Monoclinic Li4TeSeS4 from first principles

Li4TeSeS4 was modelled from Cs2SeS2 (Cmc21; itself a constructed crystal) by replacing 50% of the Se by Te in an ordered pattern, then replacing Cs by Li.

Method
Structure relaxed by HSE06 in our DFT code. Relaxed separately: r2SCAN (our DFT code) and the machine-learned potential SevenNet-l3i5.

Computing times, on virtual CPUs of a shared AMD EPYC server
Method | k-points | One run
HSE06 (our DFT code) | 5×5×4 | 1.9 min on 2 CPUs
r2SCAN (our DFT code) | 5×5×4 | 60 s on 1 CPU
r2SCAN+D3(BJ) (GPAW) | 5×5×4 | not given
SCAN+rVV10 (VASP) | 5×5×4 | not given
DD-RSH-CAM (VASP) | 3×3×2 | not given
SevenNet-l3i5 | n/a | under 1 s on 1 CPU
One run is the wall time to compute the 10-atom cell from scratch, at fixed geometry with those k-points, plus any analysis of its bands, orbitals and charges, which differs between methods. One run of DD-RSH-CAM (VASP) leaves out the run for its permittivity.

The cell's proportions changed by 33% as it relaxed. A machine-learned potential finds that this structure, once disturbed, distorts and gains at least 16 meV per atom. Spin-orbit coupling is left out of the properties listed below, though the crystal holds Te. The formation energy's elemental references include the S8 molecule.

Structure
The crystal is monoclinic, C2/m (No. 12), with a = 10.134 Å, b = 6.889 Å, c = 5.433 Å, β = 91.0°. Its sites are S 8j (0.3648, 0.256, 0.257); Te 2b (0, 1/2, 0); Se 2c (0, 0, 1/2); Li 4i (0.3149, 0, 0.565), 4i (0.1755, 0, 0.064).

Stability
At 0 K, HSE06 finds it unstable, with imaginary vibration at the zone centre (down to 176i cm⁻¹).

Properties
Property | Method and value
Band gap (eV) | HSE06 gives 1.65, r2SCAN gives 1.27
Formation energy (eV/atom) | HSE06 gives −0.707, r2SCAN gives −0.777, SevenNet-l3i5 gives −0.677
Volume per atom (Å³) | HSE06 gives 18.96, r2SCAN gives 19.21, SevenNet-l3i5 gives 19.44
Harmonic-mean electron mass (m_e) | r2SCAN gives 0.392
Harmonic-mean hole mass (m_e) | r2SCAN gives 0.97
Highest TO phonon at Γ (cm⁻¹) | HSE06 gives 351, r2SCAN gives 349, SevenNet-l3i5 gives 344

In HSE06 the gap is indirect. Local-orbital optB88-vdW in the program CP2K disagrees on the harmonic-mean hole mass, giving 0.69 m_e.